Relaxed point defects in SbGaO3 (R-3)

Each is one defect in a periodic cell, named by the atoms that it adds and removes. Nearby atoms may have rearranged, and its site needn't be the most stable one. Unless it was free, the lattice is the bulk crystal's, which may come from another functional.

N in place of one O atom (Ga12NO35Sb12, charge +1), loosely relaxed in r2SCAN+rVV10:
60
Lattice="5.0068 -8.672 0 -2.5034 -7.2267 6.7484 -7.5102 -1.4453 -6.7484" pbc="T T T"
O -3.409 -8.596 -5.67
O -5.795 -4.268 -5.542
Sb -2.485 -10.059 -4.732
Sb -4.911 -5.827 -4.644
Sb -2.512 -12.992 -2.123
Sb -4.914 -8.721 -2.106
Sb 0.044 -8.648 -2.036
Sb -2.411 -4.222 -1.985
O -9.226 -7.071 -1.367
O -6.662 -8.79 -1.198
O -6.625 -5.873 -1.239
O -4.223 -13.022 -1.136
O -1.61 -11.53 -1.145
O -4.104 -10.21 -1.094
O 0.897 -10.173 -1.089
O -1.709 -8.668 -1.129
O 3.196 -8.618 -1.063
O -4.107 -7.206 -1.126
O 0.839 -7.113 -1.058
O -4.182 -4.34 -1.116
O -6.613 -11.534 -1.035
O -1.621 -5.768 -1.048
O 0.756 -4.199 -0.965
O -1.526 -2.735 -0.959
Ga -7.535 -7.293 -0.272
Ga -5.026 -14.469 -0.07
Ga -5.016 -5.827 -0.084
Ga -4.9 -11.616 0.015
Ga 0.005 -11.596 -0.039
Ga -2.461 -10.141 -0.031
Ga -2.478 -7.228 -0.031
Ga 2.444 -7.193 0.047
Ga -7.244 -10.192 0.134
Ga 2.47 -10.097 0.088
Ga -0.02 -5.735 0.067
Ga -0.009 -2.876 0.292
N -8.616 -8.875 0.488
O -3.368 -14.652 0.949
O -0.774 -13.083 1.018
O -0.849 -10.194 1.048
O -5.941 -7.269 0.964
O -5.715 -13.035 1.099
O -3.285 -11.588 1.07
O 1.605 -11.544 1.102
O -3.213 -8.695 1.069
O 1.693 -8.65 1.135
O -0.878 -7.168 1.111
O -3.42 -5.901 1.089
O 1.624 -5.797 1.138
O -5.722 -10.208 1.21
O -0.806 -4.354 1.24
O 4.036 -10.167 1.308
Sb -2.496 -13.166 1.967
Sb -4.917 -8.587 2.026
Sb -0.052 -8.698 2.057
Sb -2.607 -4.39 2.084
Sb -2.656 -7.173 4.673
Sb -0.065 -11.535 4.757
O 0.811 -13.045 5.666
O -1.707 -8.263 6.169

N in place of one O atom (Ga12NO35Sb12, atomic moments summing to 0.7 μB), loosely relaxed in r2SCAN+rVV10:
60
Lattice="5.0068 -8.672 0 -2.5034 -7.2267 6.7484 -7.5102 -1.4453 -6.7484" pbc="T T T"
O -3.406 -8.601 -5.612
O -5.868 -4.317 -5.649
Sb -2.581 -10.132 -4.657
Sb -5.003 -5.812 -4.695
Sb -5.008 -8.669 -2.052
Sb 0.005 -8.664 -2.063
Sb -2.501 -4.32 -2.06
Sb -2.518 -13.016 -2.044
O -4.247 -13.015 -1.093
O -6.64 -11.507 -1.075
O -1.635 -11.52 -1.099
O -4.139 -10.174 -1.095
O 0.87 -10.173 -1.117
O -6.726 -8.67 -1.102
O -1.73 -8.671 -1.126
O 3.274 -8.669 -1.081
O -9.159 -7.189 -1.05
O -4.133 -7.177 -1.092
O 0.871 -7.173 -1.103
O -6.64 -5.841 -1.092
O -1.63 -5.831 -1.12
O -4.235 -4.338 -1.116
O 0.767 -4.325 -1.106
O -1.635 -2.836 -1.087
Ga -5.012 -14.456 0.027
Ga -4.999 -11.565 0.007
Ga 0.007 -11.569 -0.018
Ga -7.496 -10.128 0.016
Ga -2.494 -10.117 -0.023
Ga 2.495 -10.123 -0.002
Ga -7.484 -7.213 0.026
Ga -2.488 -7.224 -0.025
Ga 2.497 -7.227 0.004
Ga -4.994 -5.782 -0.009
Ga 0.001 -5.775 -0.016
Ga 0 -2.892 0.012
N -8.35 -8.67 1.037
O -3.358 -14.468 1.089
O -5.771 -13.006 1.108
O -0.754 -13.009 1.086
O -3.358 -11.495 1.091
O 1.632 -11.517 1.084
O -5.853 -10.163 1.106
O -0.859 -10.172 1.063
O 4.106 -10.196 1.112
O -3.238 -8.67 1.08
O 1.728 -8.679 1.091
O -5.841 -7.172 1.116
O -0.858 -7.176 1.072
O -3.356 -5.835 1.069
O 1.624 -5.841 1.08
O -0.77 -4.345 1.09
Sb -2.479 -12.99 2.046
Sb -4.948 -8.677 2.05
Sb -0.003 -8.681 2.033
Sb -2.5 -4.343 2.035
Sb 0.003 -11.554 4.711
Sb -2.513 -7.216 4.71
O 0.866 -13.06 5.665
O -1.651 -8.714 5.67

N in place of one O atom (Ga28NO83Sb28, charge -1), relaxed in r2SCAN+rVV10:
140
Lattice="10.0136 8.672 0 -2.5034 13.008 0 2.5034 7.2267 13.4969" pbc="T T T"
Ga 0.004 2.883 0.015
Ga 7.528 7.225 0.005
Ga 7.527 10.12 0.016
Ga 5.004 11.566 0.006
Ga 4.999 14.452 0.01
Ga 7.516 18.793 0.011
Ga -0.022 11.605 0.098
Ga -0.02 14.412 0.104
O 1.637 2.903 1.11
O 4.246 4.351 1.09
O 1.635 5.86 1.088
O -0.873 7.153 1.092
O 4.141 7.171 1.077
O 1.748 8.66 1.088
O 6.735 8.667 1.089
O -0.863 10.106 1.102
O 4.153 10.158 1.084
O 9.137 10.205 1.1
O 1.688 11.48 1.107
O 6.635 11.512 1.099
O 4.227 13.007 1.103
O 9.234 13.019 1.087
O 1.688 14.542 1.115
O 6.642 14.508 1.094
O 4.148 15.862 1.084
O 6.735 17.329 1.089
O 4.134 18.845 1.085
O 6.632 20.144 1.093
N -0.7 13.004 1.222
Sb 2.517 4.374 2.047
Sb 0.018 8.638 2.044
Sb 5.01 8.663 2.039
Sb 7.512 13.007 2.043
Sb 5.009 17.355 2.039
Sb 2.48 13.008 2.059
Sb 7.541 21.674 2.064
Sb 2.503 10.12 4.688
Sb 7.518 10.112 4.685
Sb -0.003 14.459 4.683
Sb 5.003 14.455 4.692
Sb 10.017 14.451 4.693
Sb 2.504 18.792 4.696
Sb 7.508 18.801 4.685
O 0.868 7.28 5.648
O 3.367 8.618 5.646
O 0.774 10.122 5.648
O 3.37 11.617 5.648
O 5.871 12.955 5.647
O 8.283 14.456 5.646
O 5.872 15.954 5.648
O 8.373 17.294 5.646
O 0.865 4.281 5.653
O 3.276 5.785 5.652
O 5.876 7.28 5.653
O 5.783 10.119 5.651
O 8.381 11.614 5.65
O 0.861 12.958 5.651
O 3.276 14.459 5.654
O 0.868 15.954 5.66
O 3.367 17.29 5.651
O 5.78 18.796 5.653
O 8.376 20.287 5.659
O 5.867 21.63 5.667
O 8.287 23.128 5.663
Ga 2.504 7.229 6.743
Ga 5.008 8.675 6.736
Ga 0.002 11.566 6.743
Ga 5.008 11.562 6.739
Ga 10.013 11.561 6.748
Ga 2.502 13.009 6.739
Ga 7.513 13.007 6.736
Ga 2.5 15.902 6.748
Ga 7.511 15.902 6.737
Ga 0.001 17.344 6.742
Ga 5.005 17.347 6.739
Ga 10.012 17.347 6.734
Ga 7.511 21.681 6.745
Ga 5.007 20.236 6.752
O 1.731 5.781 7.833
O 4.143 7.285 7.833
O 1.635 8.621 7.83
O 4.233 10.116 7.831
O 1.641 11.618 7.834
O 6.646 11.62 7.833
O 4.141 12.955 7.831
O 9.146 12.958 7.834
O 1.734 14.451 7.839
O 6.738 14.453 7.828
O 4.143 15.955 7.834
O 9.15 15.955 7.83
O 1.637 17.297 7.84
O 6.643 17.291 7.832
O 4.233 18.787 7.836
O 9.245 18.787 7.833
O 6.647 20.29 7.842
O 4.135 21.626 7.842
O 9.147 21.626 7.841
O 6.738 23.125 7.843
O 9.149 24.63 7.843
Sb 2.503 10.116 8.791
Sb 7.507 10.118 8.794
Sb 0.001 14.455 8.793
Sb 5.008 14.453 8.787
Sb 10.014 14.457 8.79
Sb 2.503 18.796 8.799
Sb 7.513 18.788 8.791
Sb 7.511 24.562 11.447
Sb 2.525 7.229 11.477
Sb 5.006 11.525 11.472
Sb 2.501 15.938 11.47
Sb 7.523 15.91 11.455
Sb 5.004 20.236 11.458
Sb 10.007 20.233 11.451
O 3.379 8.749 12.397
O 5.854 10.043 12.445
O 3.265 11.567 12.401
O 5.87 13.055 12.392
O 3.36 14.41 12.395
O 8.382 14.401 12.397
O 0.76 15.896 12.399
O 5.779 15.904 12.388
O 10.789 15.901 12.407
O 3.355 17.42 12.442
O 8.39 17.402 12.408
O 0.872 18.71 12.389
O 5.888 18.726 12.391
O 10.874 18.743 12.4
O 3.302 20.238 12.41
O 8.28 20.238 12.41
O 5.885 21.743 12.396
O 10.876 21.736 12.394
O 8.374 23.06 12.397
O 5.771 24.57 12.388
O 8.372 26.056 12.395
Ga 2.501 13.008 13.488
Ga 7.514 13.009 13.482
Ga 5.006 14.455 13.476
Ga 5.005 17.349 13.491
Ga 5.002 23.125 13.491
Ga 10.011 23.123 13.491
